Relaxed structures: SrLaIr4Ge4

One point defect at a time was put into SrLaIr4Ge4: Ge vacancy (site 1 of 2); Ir-on-Ge antisite (site 1 of 2). The perfect cell has 30 atoms. Its lattice was held, and the atoms relaxed.

SrLaIr4Ge4 (P4/mmm), relaxed in r2SCAN:
{"group": "P4/mmm", "cell": {"a": 4.202, "c": 10.67}, "sites": [["Ge", "2g", 0, 0, 0.3724], ["Ge", "2h", 0.5, 0.5, 0.1295], ["Ir", "4i", 0, 0.5, 0.2532], ["La", "1d", 0.5, 0.5, 0.5], ["Sr", "1a", 0, 0, 0]]}

SrLaIr4Ge4 (P4/mmm), relaxed in PBEsol:
{"group": "P4/mmm", "cell": {"a": 4.172, "c": 10.578}, "sites": [["Ge", "2g", 0, 0, 0.3746], ["Ge", "2h", 0.5, 0.5, 0.1273], ["Ir", "4i", 0, 0.5, 0.2531], ["La", "1d", 0.5, 0.5, 0.5], ["Sr", "1a", 0, 0, 0]]}

A neutral Ge vacancy (site 1 of 2) in SrLaIr4Ge4 (P4/mmm), 30-atom cell, relaxed in r2SCAN:
{"group": "Cmm2", "cell": {"a": 5.942, "b": 17.826, "c": 10.67}, "sites": [["Ge", "2a", 0, 0, 0.6259], ["Ge", "2b", 0, 0.5, 0.1421], ["Ge", "2b", 0, 0.5, 0.8682], ["Ge", "4e", 0, 0.1658, 0.1362], ["Ge", "4e", 0, 0.1676, 0.8676], ["Ge", "4e", 0, 0.3336, 0.624], ["Ge", "4e", 0, 0.3368, 0.3646], ["Ir", "4c", 0.25, 0.25, 0.2541], ["Ir", "4c", 0.25, 0.25, 0.7425], ["Ir", "8f", 0.2359, 0.0781, 0.2581], ["Ir", "8f", 0.2486, 0.4162, 0.7476], ["La", "2b", 0, 0.5, 0.4904], ["La", "4e", 0, 0.1608, 0.493], ["Sr", "2a", 0, 0, 0.9979], ["Sr", "4e", 0, 0.3347, 0.0071]]}

A neutral Ge vacancy (site 1 of 2) in SrLaIr4Ge4 (P4/mmm), 30-atom cell, relaxed in PBEsol:
{"group": "Cmm2", "cell": {"a": 5.9, "b": 17.701, "c": 10.578}, "sites": [["Ge", "2a", 0, 0, 0.6211], ["Ge", "2b", 0, 0.5, 0.1387], ["Ge", "2b", 0, 0.5, 0.8707], ["Ge", "4e", 0, 0.1659, 0.1333], ["Ge", "4e", 0, 0.1675, 0.8706], ["Ge", "4e", 0, 0.3337, 0.6221], ["Ge", "4e", 0, 0.3373, 0.3664], ["Ir", "4c", 0.25, 0.25, 0.254], ["Ir", "4c", 0.25, 0.25, 0.7434], ["Ir", "8f", 0.2338, 0.0774, 0.2588], ["Ir", "8f", 0.2493, 0.4164, 0.7472], ["La", "2b", 0, 0.5, 0.492], ["La", "4e", 0, 0.1618, 0.4936], ["Sr", "2a", 0, 0, 0.9973], ["Sr", "4e", 0, 0.335, 0.0073]]}

A neutral Ir-on-Ge antisite (site 1 of 2) in SrLaIr4Ge4 (P4/mmm), 30-atom cell, relaxed in r2SCAN:
{"group": "Cmm2", "cell": {"a": 5.942, "b": 17.826, "c": 10.67}, "sites": [["Ge", "2a", 0, 0, 0.6305], ["Ge", "2b", 0, 0.5, 0.1278], ["Ge", "2b", 0, 0.5, 0.8712], ["Ge", "4e", 0, 0.1661, 0.1299], ["Ge", "4e", 0, 0.1678, 0.8694], ["Ge", "4e", 0, 0.3339, 0.6287], ["Ge", "4e", 0, 0.3354, 0.3638], ["Ir", "2a", 0, 0, 0.4108], ["Ir", "4c", 0.25, 0.25, 0.2504], ["Ir", "4c", 0.25, 0.25, 0.746], ["Ir", "8f", 0.2448, 0.0806, 0.2476], ["Ir", "8f", 0.2484, 0.4162, 0.7524], ["La", "2b", 0, 0.5, 0.4953], ["La", "4e", 0, 0.1612, 0.4928], ["Sr", "2a", 0, 0, 0.9996], ["Sr", "4e", 0, 0.3331, 0.0015]]}

A neutral Ir-on-Ge antisite (site 1 of 2) in SrLaIr4Ge4 (P4/mmm), 30-atom cell, relaxed in PBEsol:
{"group": "Cmm2", "cell": {"a": 5.9, "b": 17.701, "c": 10.578}, "sites": [["Ge", "2a", 0, 0, 0.6306], ["Ge", "2b", 0, 0.5, 0.1259], ["Ge", "2b", 0, 0.5, 0.874], ["Ge", "4e", 0, 0.1665, 0.127], ["Ge", "4e", 0, 0.1681, 0.8716], ["Ge", "4e", 0, 0.334, 0.6253], ["Ge", "4e", 0, 0.3352, 0.367], ["Ir", "2a", 0, 0, 0.4095], ["Ir", "4c", 0.25, 0.25, 0.2504], ["Ir", "4c", 0.25, 0.25, 0.7452], ["Ir", "8f", 0.244, 0.0807, 0.2482], ["Ir", "8f", 0.2478, 0.416, 0.7525], ["La", "2b", 0, 0.5, 0.4951], ["La", "4e", 0, 0.1616, 0.4934], ["Sr", "2a", 0, 0, 0.9992], ["Sr", "4e", 0, 0.3331, 0.0013]]}
